Relaxed surfaces of Mo24Se31 (R3)

Miller indices refer to the conventional cell with roughly a = 19.3 Å, c = 11.4 Å. A slab's termination, or an adsorbate's site, needn't be the most stable one. Unless it was free, the lattice is the bulk crystal's, which may come from another functional.

A (02-21) slab (48 Mo and 62 Se atoms), relaxed in RPBE with the first 74 atoms held:
110
Lattice="13.8491 0 0 -0.5614 13.8377 0 0 0 26.7249" pbc="T T F"
Se 2.22 4.59 5.927
Se 9.414 4.924 6.036
Se 9.105 11.843 6.039
Se 2.182 11.859 5.997
Se 8.432 1.486 6.676
Se 1.187 8.426 6.691
Se 8.123 8.376 6.731
Mo 10.566 2.832 6.897
Mo 3.725 2.927 6.909
Mo 10.242 9.741 6.904
Mo 3.326 9.768 6.854
Se 5.826 4.26 7.031
Se 5.536 11.068 7.008
Se 12.768 4.205 7.092
Se 12.434 11.089 7.052
Se 4.811 0.767 7.631
Se 4.579 7.677 7.742
Se 11.836 0.757 7.767
Se 11.522 7.686 7.813
Mo 1.128 10.637 8.043
Mo 8.335 3.663 8.058
Mo 8.019 10.586 8.066
Mo 1.377 3.777 8.163
Mo 3.709 5.133 8.342
Mo 10.61 5.124 8.321
Mo 3.432 12.056 8.274
Mo 10.307 12.069 8.311
Mo 2.768 1.511 9.043
Mo 9.6 1.473 8.966
Mo 2.375 8.444 8.962
Mo 9.292 8.424 9.011
Mo 11.896 2.924 9.242
Mo 4.991 2.984 9.226
Mo 4.701 9.877 9.204
Mo 11.592 9.875 9.233
Se 8.395 5.842 9.433
Se 8.076 12.785 9.42
Se 1.468 5.874 9.512
Se 1.221 12.831 9.451
Se 0.57 2.32 10.109
Se 7.492 2.42 10.196
Se 0.284 9.387 10.201
Se 7.188 9.351 10.242
Mo 9.678 3.8 10.448
Mo 2.473 10.749 10.415
Mo 9.364 10.758 10.437
Mo 2.779 3.822 10.458
Se 4.666 12.064 10.524
Se 11.865 5.117 10.557
Se 4.95 5.155 10.562
Se 11.557 12.069 10.551
Se 4.013 1.632 11.236
Se 10.847 1.592 11.225
Se 3.654 8.55 11.201
Se 10.592 8.582 11.272
Se 2.114 4.686 12.974
Se 9.052 4.733 12.953
Se 8.659 11.518 12.968
Se 1.882 11.61 12.973
Se 8.056 1.215 13.642
Se 0.888 8.107 13.633
Se 1.14 1.179 13.669
Mo 10.247 2.537 13.724
Mo 3.313 2.515 13.769
Mo 3.08 9.426 13.761
Mo 10.057 9.548 13.761
Se 12.447 3.869 13.943
Se 5.497 3.88 13.981
Se 5.285 10.815 14.017
Se 12.173 10.878 13.984
Se 11.158 7.392 14.624
Se 11.521 0.474 14.727
Se 4.363 7.371 14.741
Se 4.6 0.471 14.776
Mo 1.087 3.383 14.987
Mo 8.038 3.407 14.966
Mo 0.849 10.281 14.97
Mo 7.768 10.36 15.076
Mo 3.406 4.831 15.227
Mo 10.373 4.832 15.197
Mo 3.16 11.72 15.225
Mo 10.066 11.773 15.235
Mo 2.39 1.183 15.907
Mo 9.322 1.202 15.864
Mo 2.148 8.076 15.876
Mo 9.174 8.095 16.03
Mo 11.617 2.656 16.126
Mo 4.668 2.658 16.158
Mo 4.406 9.538 16.161
Mo 11.34 9.614 16.16
Se 1.162 5.559 16.415
Se 8.158 5.611 16.438
Se 0.922 12.457 16.419
Se 7.808 12.494 16.448
Se 6.935 8.953 17.04
Se 7.199 2.168 17.132
Se -0.012 9.035 17.112
Se 0.252 2.137 17.154
Mo 2.439 3.502 17.314
Mo 9.399 3.501 17.288
Mo 2.185 10.389 17.318
Mo 9.135 10.469 17.323
Se 4.566 4.848 17.519
Se 11.536 4.844 17.483
Se 4.308 11.736 17.525
Se 11.264 11.806 17.506
Se 10.525 1.384 18.134
Se 3.586 1.394 18.175
Se 3.307 8.281 18.17
Se 10.305 8.392 18.227

A (02-21) slab with N added as an adsorbate (48 Mo, 1 N and 62 Se atoms), relaxed in RPBE with the first 74 atoms held:
111
Lattice="13.8491 0 0 -0.5614 13.8377 0 0 0 26.7249" pbc="T T F"
Se 2.22 4.59 5.927
Se 9.414 4.924 6.036
Se 9.105 11.843 6.039
Se 2.182 11.859 5.997
Se 8.432 1.486 6.676
Se 1.187 8.426 6.691
Se 8.123 8.376 6.731
Mo 10.566 2.832 6.897
Mo 3.725 2.927 6.909
Mo 10.242 9.741 6.904
Mo 3.326 9.768 6.854
Se 5.826 4.26 7.031
Se 5.536 11.068 7.008
Se 12.768 4.205 7.092
Se 12.434 11.089 7.052
Se 4.811 0.767 7.631
Se 4.579 7.677 7.742
Se 11.836 0.757 7.767
Se 11.522 7.686 7.813
Mo 1.128 10.637 8.043
Mo 8.335 3.663 8.058
Mo 8.019 10.586 8.066
Mo 1.377 3.777 8.163
Mo 3.709 5.133 8.342
Mo 10.61 5.124 8.321
Mo 3.432 12.056 8.274
Mo 10.307 12.069 8.311
Mo 2.768 1.511 9.043
Mo 9.6 1.473 8.966
Mo 2.375 8.444 8.962
Mo 9.292 8.424 9.011
Mo 11.896 2.924 9.242
Mo 4.991 2.984 9.226
Mo 4.701 9.877 9.204
Mo 11.592 9.875 9.233
Se 8.395 5.842 9.433
Se 8.076 12.785 9.42
Se 1.468 5.874 9.512
Se 1.221 12.831 9.451
Se 0.57 2.32 10.109
Se 7.492 2.42 10.196
Se 0.284 9.387 10.201
Se 7.188 9.351 10.242
Mo 9.678 3.8 10.448
Mo 2.473 10.749 10.415
Mo 9.364 10.758 10.437
Mo 2.779 3.822 10.458
Se 4.666 12.064 10.524
Se 11.865 5.117 10.557
Se 4.95 5.155 10.562
Se 11.557 12.069 10.551
Se 4.013 1.632 11.236
Se 10.847 1.592 11.225
Se 3.654 8.55 11.201
Se 10.592 8.582 11.272
Se 2.114 4.686 12.974
Se 9.052 4.733 12.953
Se 8.659 11.518 12.968
Se 1.882 11.61 12.973
Se 8.056 1.215 13.642
Se 0.888 8.107 13.633
Se 1.14 1.179 13.669
Mo 10.247 2.537 13.724
Mo 3.313 2.515 13.769
Mo 3.08 9.426 13.761
Mo 10.057 9.548 13.761
Se 12.447 3.869 13.943
Se 5.497 3.88 13.981
Se 5.285 10.815 14.017
Se 12.173 10.878 13.984
Se 11.158 7.392 14.624
Se 11.521 0.474 14.727
Se 4.363 7.371 14.741
Se 4.6 0.471 14.776
N 8.234 8.694 14.368
Mo 1.084 3.382 14.986
Mo 8.033 3.403 14.959
Mo 0.842 10.288 14.963
Mo 7.659 10.332 15.087
Mo 3.403 4.832 15.227
Mo 10.361 4.835 15.19
Mo 3.151 11.729 15.228
Mo 10.04 11.751 15.22
Mo 2.388 1.18 15.906
Mo 9.322 1.218 15.878
Mo 9.118 8.008 15.945
Mo 2.137 8.08 15.869
Mo 11.61 2.66 16.12
Mo 4.668 2.66 16.161
Mo 4.401 9.544 16.164
Mo 11.282 9.583 16.161
Se 1.161 5.56 16.412
Se 8.124 5.588 16.445
Se 0.915 12.462 16.414
Se 7.828 12.599 16.44
Se 7.19 2.223 17.147
Se -0.033 9.049 17.108
Se 0.251 2.139 17.152
Mo 2.437 3.5 17.315
Mo 9.41 3.513 17.308
Se 6.875 9.068 17.253
Mo 2.171 10.385 17.314
Mo 9.053 10.489 17.307
Se 4.556 4.854 17.523
Se 11.533 4.872 17.469
Se 4.285 11.743 17.533
Se 11.21 11.775 17.511
Se 3.582 1.393 18.175
Se 10.529 1.413 18.154
Se 3.296 8.278 18.165
Se 10.163 8.426 18.247

A (02-21) slab with N added as an adsorbate (48 Mo, 1 N and 62 Se atoms), relaxed in RPBE with the first 75 atoms held:
111
Lattice="13.8491 0 0 -0.5614 13.8377 0 0 0 26.7249" pbc="T T F"
Se 3.587 1.395 6.046
Se 10.307 8.383 6.006
Se 10.525 1.39 6.088
Se 3.302 8.28 6.054
Se 4.566 4.849 6.709
Se 11.538 4.846 6.744
Se 4.304 11.737 6.698
Se 11.263 11.804 6.715
Mo 2.439 3.5 6.909
Mo 9.399 3.506 6.937
Mo 2.181 10.39 6.907
Mo 9.134 10.466 6.899
Se 0.252 2.134 7.064
Se 7.199 2.172 7.091
Se -0.015 9.034 7.11
Se 6.928 8.951 7.194
Se 1.159 5.556 7.814
Se 8.159 5.614 7.789
Se 0.919 12.457 7.806
Se 7.812 12.502 7.764
Mo 4.666 2.656 8.067
Mo 11.618 2.656 8.1
Mo 4.401 9.538 8.061
Mo 11.336 9.614 8.066
Mo 9.166 8.102 8.201
Mo 2.392 1.181 8.314
Mo 2.145 8.075 8.349
Mo 9.323 1.205 8.359
Mo 3.401 4.829 8.997
Mo 10.373 4.832 9.03
Mo 3.156 11.721 8.999
Mo 10.065 11.775 8.985
Mo 7.751 10.38 9.139
Mo 1.078 3.369 9.232
Mo 8.039 3.408 9.26
Mo 0.843 10.28 9.252
Se 4.6 0.471 9.449
Se 11.521 0.474 9.498
Se 4.363 7.371 9.484
Se 11.158 7.392 9.601
Se 5.497 3.88 10.243
Se 5.285 10.815 10.208
Se 12.173 10.878 10.241
Se 12.447 3.869 10.281
Mo 3.313 2.515 10.456
Mo 10.247 2.537 10.501
Mo 3.08 9.426 10.464
Mo 10.057 9.548 10.464
Se 1.14 1.179 10.556
Se 8.056 1.215 10.583
Se 0.888 8.107 10.592
Se 2.114 4.686 11.251
Se 9.052 4.733 11.272
Se 8.659 11.518 11.256
Se 1.882 11.61 11.252
Se 4.013 1.632 12.989
Se 10.847 1.592 13
Se 3.654 8.55 13.024
Se 10.592 8.582 12.953
Se 11.865 5.117 13.668
Se 4.95 5.155 13.663
Se 4.666 12.064 13.7
Se 11.557 12.069 13.674
Mo 2.779 3.822 13.767
Mo 9.678 3.8 13.777
Mo 2.473 10.749 13.809
Mo 9.364 10.758 13.788
Se 7.492 2.42 14.029
Se 0.284 9.387 14.024
Se 7.188 9.351 13.983
Se 0.57 2.32 14.116
Se 1.468 5.874 14.712
Se 8.395 5.842 14.792
Se 1.221 12.831 14.774
Se 8.076 12.785 14.804
Mo 11.903 2.926 15.007
Mo 5.013 2.97 15.041
Mo 4.697 9.871 15.016
Mo 11.594 9.873 14.989
Mo 9.29 8.421 15.217
Mo 2.776 1.392 15.262
Mo 9.602 1.483 15.268
Mo 2.373 8.433 15.262
Mo 3.738 5.123 15.927
Mo 10.609 5.144 15.902
Mo 3.433 12.074 15.942
Mo 10.302 12.073 15.91
Mo 8.338 3.663 16.181
Mo 1.379 3.753 16.237
Mo 1.128 10.63 16.185
Mo 8.016 10.581 16.159
Se 11.528 7.69 16.408
Se 4.987 0.804 16.513
Se 11.839 0.761 16.47
Se 4.601 7.697 16.456
N 1.852 2.006 16.783
Se 12.761 4.227 17.165
Se 5.859 4.262 17.216
Se 5.535 11.08 17.207
Se 12.44 11.086 17.167
Mo 10.568 2.836 17.343
Mo 3.714 2.907 17.348
Mo 10.243 9.744 17.32
Mo 3.324 9.77 17.364
Se 1.196 8.429 17.543
Se 8.129 8.376 17.503
Se 8.455 1.486 17.57
Se 9.441 4.943 18.193
Se 2.487 4.997 18.196
Se 9.109 11.848 18.182
Se 2.205 11.894 18.206
